Relaxed structures: GaSb/In0.0625Al0.9375Sb on AlSb(001)

Each layer is strained to the substrate's lattice, and an alloy is one quasirandom cell.

A superlattice of the two layers (Al22Ga24In2Sb48), relaxed in r2SCAN:
96
Lattice="8.7186 0 0 0 8.7186 0 0 0 36.814" pbc="T T T"
Ga 0 0 0.738
Ga 4.359 0 0.745
Ga 0 4.359 0.744
Ga 4.359 4.359 0.776
Sb 2.178 0 2.26
Sb 6.541 0 2.26
Sb 2.172 4.359 2.272
Sb 6.546 4.359 2.272
Ga 2.177 2.177 3.781
Ga 6.542 2.177 3.781
Ga 2.177 6.541 3.781
Ga 6.542 6.541 3.781
Sb 0 2.178 5.298
Sb 4.359 2.179 5.294
Sb 0 6.541 5.298
Sb 4.359 6.54 5.294
Ga 0 0 6.811
Ga 4.359 0 6.81
Ga 0 4.359 6.81
Ga 4.359 4.359 6.81
Sb 2.178 0 8.323
Sb 6.541 0 8.323
Sb 2.179 4.359 8.327
Sb 6.54 4.359 8.327
Ga 2.178 2.177 9.839
Ga 6.541 2.177 9.839
Ga 2.178 6.542 9.839
Ga 6.541 6.542 9.839
Sb 4.359 2.172 11.348
Sb 4.359 6.547 11.348
Sb 0 2.178 11.36
Sb 0 6.541 11.36
Ga 4.359 4.359 12.841
Ga 0 0 12.883
Ga 4.359 0 12.877
Ga 0 4.359 12.875
Sb 2.182 0 14.399
Sb 6.537 0 14.399
Sb 2.199 4.359 14.366
Sb 6.52 4.359 14.366
Ga 2.198 2.193 15.896
Ga 6.521 2.193 15.896
Ga 2.198 6.525 15.896
Ga 6.521 6.525 15.896
Sb 0 2.263 17.374
Sb 0 6.456 17.374
Sb 4.359 2.182 17.451
Sb 4.359 6.537 17.451
In 0 0 19
Al 4.359 0 18.993
Al 0 4.359 18.994
Al 4.359 4.359 18.996
Sb 2.18 4.359 20.543
Sb 6.539 4.359 20.543
Sb 2.265 0 20.62
Sb 6.454 0 20.62
Al 2.192 2.196 22.114
Al 6.527 2.196 22.114
Al 2.192 6.522 22.114
Al 6.527 6.522 22.114
Sb 0 2.18 23.642
Sb 0 6.538 23.642
Sb 4.359 2.191 23.664
Sb 4.359 6.528 23.664
Al 0 0 25.19
Al 4.359 0 25.193
Al 0 4.359 25.189
Al 4.359 4.359 25.193
Sb 2.179 0 26.738
Sb 6.539 0 26.738
Sb 2.189 4.359 26.721
Sb 6.53 4.359 26.721
Al 2.195 2.19 28.268
Al 6.524 2.19 28.268
Al 2.195 6.528 28.268
Al 6.524 6.528 28.268
Sb 4.359 2.179 29.838
Sb 0 2.262 29.765
Sb 0 6.457 29.765
Sb 4.359 6.54 29.838
In 0 0 31.393
Al 4.359 0 31.387
Al 0 4.359 31.387
Al 4.359 4.359 31.384
Sb 2.181 4.359 32.932
Sb 6.538 4.359 32.932
Sb 2.267 0 33.016
Sb 6.452 0 33.016
Al 2.194 2.2 34.508
Al 6.525 2.2 34.508
Al 2.194 6.519 34.508
Al 6.525 6.519 34.508
Sb 0 2.182 36.027
Sb 0 6.536 36.027
Sb 4.359 2.199 36.059
Sb 4.359 6.52 36.059
